Relaxed crystal structures

Li3La3P4 (R-3m), relaxed in r2SCAN+rVV10:
{"group": "R-3m", "cell": {"a": 4.251, "c": 41.679}, "sites": [["La", "3a", 0, 0, 0], ["La", "6c", 0, 0, 0.4177], ["P", "6c", 0, 0, 0.2912], ["P", "6c", 0, 0, 0.1275], ["Li", "3b", 0, 0, 0.5], ["Li", "6c", 0, 0, 0.1895]]}

Li3Ac3P4 (R-3m), relaxed in r2SCAN+rVV10:
{"group": "R-3m", "cell": {"a": 4.377, "c": 43.195}, "sites": [["Ac", "3a", 0, 0, 0], ["Ac", "6c", 0, 0, 0.4186], ["P", "6c", 0, 0, 0.2907], ["P", "6c", 0, 0, 0.1288], ["Li", "3b", 0, 0, 0.5], ["Li", "6c", 0, 0, 0.1882]]}

NaLi2Ac3P4 (R-3m), relaxed in r2SCAN+rVV10:
{"group": "R-3m", "cell": {"a": 4.42, "c": 43.52}, "sites": [["Ac", "3a", 0, 0, 0], ["Ac", "6c", 0, 0, 0.4173], ["P", "6c", 0, 0, 0.2914], ["P", "6c", 0, 0, 0.127], ["Na", "3b", 0, 0, 0.5], ["Li", "6c", 0, 0, 0.1903]]}

Li3Y3P4 (R-3m), relaxed in r2SCAN:
{"group": "R-3m", "cell": {"a": 4.064, "c": 39.456}, "sites": [["Y", "3a", 0, 0, 0], ["Y", "6c", 0, 0, 0.4158], ["P", "6c", 0, 0, 0.292], ["P", "6c", 0, 0, 0.1252], ["Li", "3b", 0, 0, 0.5], ["Li", "6c", 0, 0, 0.1912]]}

YMgCuP2 (P3m1), relaxed in r2SCAN+rVV10:
{"group": "P3m1", "cell": {"a": 4.014, "c": 6.711}, "sites": [["Y", "1a", 0, 0, 0], ["P", "1b", "1/3", "2/3", 0.2589], ["Cu", "1b", "1/3", "2/3", 0.6724], ["P", "1c", "2/3", "1/3", 0.7676], ["Mg", "1c", "2/3", "1/3", 0.3997]]}
